Relaxed structures from a DFT study of CH2 on S's site in free-standing monolayer 2H-WS2

They can include metastable forms and reference structures, such as a clean host or a free molecule. Learned potentials proposed many of the starting structures, and made any amorphous part.

A slab (CH2S71W36, charge -2), relaxed in r2SCAN+rVV10:
110
Lattice="19.0199 0 0 -9.5099 16.4717 0 0 0 19" pbc="T T F"
S 0 1.865 7.541
S 3.17 1.825 7.622
S 6.335 1.834 7.642
S 9.51 1.833 7.647
S 12.685 1.833 7.643
S 15.851 1.825 7.623
S -1.585 4.596 7.607
S 1.585 4.596 7.607
S 4.751 4.576 7.637
S 7.925 4.572 7.648
S 11.095 4.572 7.648
S 14.269 4.576 7.638
S -3.171 7.333 7.626
S 0 7.341 7.621
S 3.171 7.333 7.626
S 6.339 7.321 7.642
S 9.51 7.321 7.642
S 12.681 7.321 7.643
S -4.759 10.074 7.644
S -1.586 10.077 7.639
S 1.586 10.077 7.639
S 4.759 10.074 7.644
S 7.923 10.06 7.645
S 11.098 10.061 7.645
S -6.333 12.815 7.629
S -3.171 12.821 7.645
S 0 12.822 7.639
S 3.171 12.821 7.645
S 6.333 12.814 7.629
S 9.51 12.795 7.64
S -4.761 15.562 7.642
S -1.587 15.562 7.646
S 1.587 15.562 7.646
S 4.761 15.563 7.642
S 7.963 15.55 7.671
S -7.965 15.551 7.671
W 3.161 0.007 9.195
W 6.337 0.012 9.204
W 9.51 0.008 9.207
W 12.682 0.012 9.204
W 15.859 0.006 9.195
W -0.002 0.146 9.208
W -1.542 2.747 9.154
W 1.544 2.746 9.154
W 4.739 2.74 9.194
W 7.921 2.739 9.207
W 11.1 2.738 9.207
W 14.282 2.74 9.195
W -3.157 5.506 9.184
W 0 5.508 9.171
W 3.158 5.506 9.183
W 6.336 5.491 9.2
W 9.51 5.499 9.206
W 12.684 5.491 9.2
W -4.746 8.234 9.198
W -1.586 8.237 9.19
W 1.586 8.237 9.19
W 4.747 8.234 9.198
W 7.927 8.23 9.204
W 11.093 8.231 9.204
W -6.342 11.001 9.203
W -3.169 10.99 9.201
W 0 10.997 9.199
W 3.169 10.99 9.201
W 6.342 11.001 9.203
W 9.51 10.978 9.205
W -4.764 13.728 9.204
W -1.58 13.73 9.204
W 1.58 13.73 9.205
W 4.764 13.729 9.204
W 7.922 13.671 9.205
W 11.098 13.672 9.205
C 0 2.023 10.445
S 3.117 1.842 10.745
S 15.904 1.843 10.745
S -1.571 4.567 10.73
S 1.571 4.567 10.729
S 4.736 4.577 10.748
S 14.283 4.577 10.749
S 0 7.323 10.746
S 7.939 15.549 10.738
S -7.941 15.551 10.737
S 6.322 1.836 10.764
S 9.51 1.833 10.769
S 12.698 1.836 10.765
S 7.919 4.575 10.762
S 11.1 4.575 10.762
S -3.163 7.322 10.756
S 3.163 7.321 10.755
S 6.333 7.32 10.759
S 9.51 7.322 10.767
S 12.687 7.32 10.759
S -4.756 10.07 10.757
S -1.584 10.067 10.755
S 1.584 10.067 10.755
S 4.756 10.07 10.757
S 7.921 10.06 10.763
S 11.099 10.06 10.763
S -6.33 12.812 10.779
S -3.171 12.818 10.761
S 0 12.817 10.767
S 3.171 12.818 10.761
S 6.33 12.812 10.78
S 9.51 12.795 10.772
S -4.766 15.567 10.76
S -1.59 15.561 10.766
S 1.589 15.561 10.766
S 4.766 15.567 10.76
H 0 0.939 10.886
H 0.002 2.44 11.459

A slab (CH2S71W36, charge -2), relaxed in r2SCAN+rVV10:
110
Lattice="19.0199 0 0 -9.5099 16.4717 0 0 0 19" pbc="T T F"
S -0.057 1.862 7.554
S 3.194 1.829 7.679
S 6.347 1.825 7.728
S 9.506 1.825 7.745
S 12.663 1.831 7.728
S 15.804 1.826 7.674
S -1.605 4.616 7.674
S 1.583 4.601 7.667
S 4.758 4.577 7.727
S 7.922 4.574 7.743
S 11.084 4.578 7.744
S 14.25 4.583 7.719
S -3.18 7.334 7.728
S -0.002 7.336 7.718
S 3.171 7.323 7.733
S 6.335 7.324 7.745
S 9.504 7.323 7.748
S 12.671 7.328 7.744
S -4.753 10.071 7.745
S -1.583 10.069 7.734
S 1.584 10.07 7.742
S 4.754 10.066 7.742
S 7.919 10.067 7.745
S 11.094 10.068 7.743
S -6.332 12.807 7.728
S -3.162 12.807 7.739
S 0.004 12.808 7.741
S 3.166 12.809 7.742
S 6.337 12.808 7.733
S 9.509 12.806 7.727
S -7.913 15.535 7.679
S -4.698 15.523 7.665
S 4.74 15.55 7.718
S 7.901 15.544 7.667
S -1.578 15.551 7.739
S 1.583 15.553 7.734
W 15.858 0.004 9.248
W 18.959 0.081 9.199
H 1.612 0.899 9.166
W -1.58 2.741 9.194
W 1.484 2.756 9.199
W -0.001 5.481 9.248
W -6.227 16.405 9.249
W 12.674 0.001 9.289
W 4.75 2.74 9.272
W 7.914 2.74 9.301
W 11.094 2.746 9.3
W 14.262 2.749 9.269
W 3.146 5.475 9.274
W 6.34 5.489 9.299
W 9.501 5.495 9.307
W 12.682 5.489 9.296
W 15.845 5.49 9.269
W -1.589 8.239 9.289
W 1.584 8.231 9.291
W 4.748 8.239 9.303
W 7.923 8.236 9.308
W 11.086 8.241 9.307
W 14.263 8.235 9.3
W -6.342 10.992 9.3
W -3.156 10.979 9.302
W -0.006 10.981 9.302
W 3.176 10.977 9.304
W 6.333 10.985 9.303
W 9.511 10.981 9.299
W -7.923 13.732 9.272
W -4.748 13.747 9.288
W -1.577 13.721 9.301
W 1.582 13.73 9.302
W 4.758 13.728 9.291
W 7.926 13.754 9.273
W -3.185 16.454 9.288
W 0.008 16.459 9.302
C -0.071 1.871 10.358
S 3.111 1.835 10.8
S 6.319 1.825 10.849
S 12.693 1.833 10.848
S 15.893 1.841 10.8
S -1.574 4.531 10.8
S 1.546 4.521 10.817
S 4.732 4.561 10.839
S 14.277 4.568 10.84
S -3.166 7.307 10.848
S -0.004 7.294 10.834
S 3.156 7.298 10.849
S -6.347 12.831 10.849
S 6.352 12.834 10.849
S 9.511 12.837 10.838
S -7.96 15.604 10.8
S 4.775 15.572 10.834
S 7.952 15.617 10.817
S 9.506 1.825 10.859
S 7.914 4.57 10.863
S 11.094 4.575 10.861
S 6.329 7.318 10.864
S 9.505 7.323 10.869
S 12.679 7.321 10.86
S -4.753 10.07 10.859
S -1.582 10.056 10.863
S 1.582 10.058 10.858
S 4.754 10.066 10.867
S 7.921 10.076 10.864
S 11.094 10.077 10.863
S -3.173 12.815 10.857
S 0.003 12.809 10.864
S 3.175 12.817 10.858
S -4.735 15.544 10.886
S -1.59 15.556 10.857
S 1.594 15.558 10.863
H -0.058 1.862 11.446

A slab (CH2S71W36), relaxed in rev-vdW-DF2:
110
Lattice="19.0394 0 0 -9.5197 16.4886 0 0 0 19" pbc="T T F"
S 0 1.822 7.553
S 3.179 1.824 7.599
S 6.346 1.833 7.617
S 9.52 1.833 7.62
S 12.693 1.833 7.617
S 15.861 1.825 7.599
S -1.587 4.585 7.59
S 1.587 4.585 7.59
S 4.763 4.577 7.61
S 7.934 4.579 7.619
S 11.105 4.579 7.619
S 14.276 4.577 7.611
S -3.175 7.33 7.608
S 0 7.334 7.602
S 3.175 7.329 7.608
S 6.348 7.328 7.617
S 9.52 7.327 7.62
S 12.692 7.327 7.617
S -4.762 10.078 7.616
S -1.588 10.079 7.612
S 1.588 10.079 7.612
S 4.762 10.078 7.616
S 7.935 10.077 7.62
S 11.105 10.077 7.62
S -6.35 12.828 7.62
S -3.174 12.826 7.617
S 0 12.827 7.616
S 3.174 12.826 7.617
S 6.35 12.828 7.62
S 9.52 12.828 7.62
S -7.946 15.579 7.621
S -4.758 15.571 7.613
S -1.586 15.574 7.617
S 1.586 15.574 7.617
S 4.758 15.571 7.613
S 7.947 15.578 7.621
W 0 0.046 9.193
W 3.175 0.005 9.183
W 6.345 0.001 9.191
W 9.52 0.001 9.194
W 12.694 0.001 9.191
W 15.865 0.005 9.183
W -1.565 2.731 9.151
W 1.566 2.731 9.15
W 4.75 2.746 9.186
W 7.931 2.747 9.195
W 11.109 2.747 9.195
W 14.289 2.746 9.187
W -3.17 5.491 9.177
W 0 5.494 9.167
W 3.17 5.491 9.176
W 6.345 5.494 9.191
W 9.52 5.495 9.195
W 12.695 5.494 9.191
W -4.758 8.243 9.189
W -1.586 8.243 9.183
W 1.586 8.243 9.183
W 4.758 8.243 9.189
W 7.933 8.244 9.194
W 11.107 8.244 9.194
W -6.347 10.993 9.194
W -3.174 10.993 9.19
W 0 10.993 9.189
W 3.174 10.993 9.19
W 6.347 10.993 9.194
W 9.52 10.995 9.196
W -7.937 13.745 9.196
W -4.76 13.743 9.192
W -1.587 13.742 9.192
W 1.587 13.742 9.192
W 4.76 13.743 9.192
W 7.937 13.744 9.196
C 0 1.976 10.43
S -1.577 4.557 10.738
S 1.577 4.557 10.737
S 3.134 1.837 10.754
S 6.336 1.834 10.767
S 9.52 1.832 10.77
S 12.703 1.834 10.767
S 15.905 1.837 10.754
S 4.75 4.578 10.76
S 7.93 4.58 10.769
S 11.109 4.58 10.769
S 14.289 4.578 10.76
S -3.168 7.32 10.758
S 0 7.318 10.753
S 3.168 7.32 10.758
S 6.343 7.326 10.766
S 9.52 7.328 10.77
S 12.697 7.326 10.767
S -4.758 10.074 10.766
S -1.586 10.072 10.762
S 1.586 10.072 10.762
S 4.758 10.074 10.766
S 7.932 10.076 10.77
S 11.107 10.076 10.77
S -6.346 12.826 10.768
S -3.173 12.825 10.767
S 0 12.824 10.766
S 3.173 12.824 10.767
S 6.346 12.826 10.768
S 9.52 12.828 10.773
S -7.923 15.582 10.761
S -4.762 15.577 10.765
S -1.588 15.574 10.768
S 1.588 15.574 10.768
S 4.762 15.577 10.765
S 7.923 15.581 10.761
H -0.001 0.905 10.893
H 0.002 2.403 11.447
